Relaxed structures from a DFT study of the aqueous equilibrium C2H6NO2⁺ ⇌ C2H5NO2 + H⁺; ligand, in any protonation state: glycinate

They can include metastable forms and fragments. Learned potentials proposed many of the starting structures.

A dissolved species (2 C, 6 H, 1 N and 2 O atoms, charge +1, singlet), relaxed in B3LYP-D4 in a continuum of water:
11
pbc="F F F"
N -0.636 1.187 -0.488
C 0.113 -0.085 -0.603
C 0.324 -0.701 0.762
O 0.993 -1.842 0.678
O -0.073 -0.204 1.796
H -0.133 1.878 0.088
H -0.779 1.606 -1.418
H -0.453 -0.777 -1.242
H 1.084 0.114 -1.077
H -1.565 1.051 -0.063
H 1.124 -2.225 1.568

A dissolved species (2 C, 6 H, 1 N and 2 O atoms, charge +1, singlet), relaxed in B3LYP-D4 in a continuum of water:
11
pbc="F F F"
N 0.248 -1.245 0.297
C -0.232 0.092 0.727
C -0.209 1.136 -0.369
O -0.598 2.268 -0.178
O 0.274 0.687 -1.521
H 0.22 -1.904 1.088
H -0.334 -1.644 -0.454
H 0.401 0.441 1.555
H -1.263 -0.008 1.095
H 1.22 -1.218 -0.045
H 0.272 1.395 -2.194

A dissolved species (2 C, 6 H, 1 N and 2 O atoms, charge +1, singlet), relaxed in B3LYP-D4 in a continuum of water:
11
pbc="F F F"
N 0.168 -1.378 -0.082
C -0.065 -0.027 0.477
C -0.043 1.014 -0.624
O 0.113 0.734 -1.794
O -0.211 2.274 -0.242
H 0.138 -2.087 0.664
H -0.544 -1.633 -0.781
H 0.715 0.192 1.219
H -1.042 -0.015 0.982
H 1.088 -1.45 -0.541
H -0.317 2.376 0.722

A dissolved species with 12 outer waters (2 C, 30 H, 1 N and 14 O atoms, charge +1, singlet), relaxed in B3LYP-D4 in a continuum of water:
47
pbc="F F F"
N 0.222 1.194 -2.518
C 1.184 0.174 -2.965
C 1.437 -0.864 -1.895
O 2.149 -1.873 -2.313
O 1.02 -0.729 -0.746
H 0.485 1.617 -1.593
H 0.184 1.994 -3.189
H 0.814 -0.315 -3.876
H 2.144 0.655 -3.207
H -0.744 0.805 -2.434
H 2.294 -2.596 -1.593
O -2.408 0.084 -2.253
H -2.321 -0.152 -1.301
H -3.105 0.757 -2.286
O 2.197 -0.881 3.593
H 2.8 -0.188 3.283
H 1.988 -1.418 2.79
O -1.557 -0.423 0.309
H -1.595 -1.135 0.993
H -0.662 -0.507 -0.08
O -0.929 1.758 1.807
H -1.687 2.345 1.951
H -1.274 1.009 1.254
O 2.542 -3.747 -0.585
H 2.076 -3.467 0.242
H 2.1 -4.562 -0.87
O 0.851 2.634 -0.182
H 0.574 3.508 -0.531
H 0.221 2.419 0.541
O -2.904 -4.053 3.583
H -3.774 -4.118 3.157
H -2.543 -4.953 3.534
O -1.253 -2.177 2.388
H -1.843 -2.839 2.815
H -1.058 -1.478 3.061
O 1.33 -2.386 1.443
H 0.405 -2.488 1.774
H 1.246 -1.748 0.7
O 0.197 3.625 -3.963
H 0.133 4.199 -3.165
H -0.596 3.827 -4.483
O -0.442 -0.047 3.947
H 0.519 -0.255 3.878
H -0.593 0.656 3.279
O 0.134 5.006 -1.538
H 0.769 5.735 -1.451
H -0.724 5.396 -1.303

A dissolved species with 12 outer waters (2 C, 30 H, 1 N and 14 O atoms, charge +1, singlet), relaxed in B3LYP-D4 in a continuum of water:
47
pbc="F F F"
N 1.071 -0.865 -1.724
C 1.396 -2.257 -1.373
C 1.564 -2.412 0.122
O 1.71 -3.651 0.505
O 1.55 -1.449 0.883
H 1.867 -0.212 -1.548
H 0.784 -0.785 -2.724
H 0.587 -2.919 -1.711
H 2.322 -2.568 -1.877
H 0.25 -0.523 -1.167
H 1.782 -3.737 1.526
O -2.49 0.173 -2.74
H -3.173 -0.513 -2.801
H -2.098 0.079 -1.832
O -3.61 2.698 -2.526
H -3.259 1.781 -2.635
H -4.566 2.621 -2.664
O 3.145 1.001 -1.061
H 3.172 1.793 -1.62
H 2.737 1.297 -0.217
O 0.412 -1.518 3.376
H 0.855 -1.49 2.499
H 0.707 -0.676 3.798
O -0.379 2.722 -0.003
H -1.282 3.14 0.026
H 0.029 3.052 -0.818
O -0.241 -0.542 -4.223
H 0.027 0.208 -4.775
H -1.076 -0.253 -3.783
O -1.956 -0.991 2.01
H -1.174 -1.161 2.588
H -2.527 -0.4 2.524
O 1.651 1.339 1.326
H 1.463 0.403 1.117
H 0.889 1.842 0.964
O -1.191 0.104 -0.386
H -1.469 -0.275 0.485
H -0.916 1.035 -0.21
O -2.915 3.635 -0.047
H -3.027 4.598 -0.055
H -3.216 3.33 -0.941
O 1.771 -3.943 3.083
H 2.666 -3.947 3.458
H 1.34 -3.136 3.445
O 1.256 1.033 4.072
H 1.453 1.235 3.126
H 2.108 1.107 4.528

A dissolved species with 12 outer waters (2 C, 30 H, 1 N and 14 O atoms, charge +1, singlet), relaxed in B3LYP-D4 in a continuum of water:
47
pbc="F F F"
N -0.158 -0.742 -0.11
C -0.275 -2.207 -0.14
C 0.168 -2.848 1.157
O 0.053 -4.148 1.128
O 0.579 -2.2 2.116
H 0.825 -0.422 -0.007
H -0.513 -0.326 -0.999
H -1.322 -2.485 -0.328
H 0.332 -2.611 -0.963
H -0.721 -0.32 0.672
H 0.348 -4.621 1.995
O 2.404 0.586 0.229
H 2.261 0.586 1.209
H 3.274 0.186 0.081
O -1.041 0.675 -2.379
H -0.812 0.685 -3.34
H -1.714 1.377 -2.228
O -3.831 1.478 0.566
H -4.358 2.116 1.072
H -3.471 1.989 -0.201
O -0.139 0.84 -4.97
H 0.115 -0.011 -5.358
H 0.714 1.3 -4.769
O -0.55 4.2 -0.708
H 0.147 3.534 -0.932
H -0.524 4.282 0.258
O -2.682 2.749 -1.569
H -1.962 3.358 -1.254
H -3.234 3.274 -2.169
O 0.72 -5.438 3.248
H 0.998 -4.738 3.893
H 1.51 -5.978 3.091
O 1.229 -3.178 4.655
H 2.155 -2.974 4.857
H 1.052 -2.742 3.792
O 1.137 2.228 -1.587
H 0.384 1.643 -1.843
H 1.645 1.707 -0.924
O 2.099 2.245 -4.168
H 2.929 1.749 -4.231
H 1.879 2.261 -3.204
O -1.745 0.358 1.914
H -1.274 1.05 2.402
H -2.503 0.819 1.471
O 1.682 0.296 2.836
H 1.182 -0.519 2.62
H 1.011 0.937 3.117
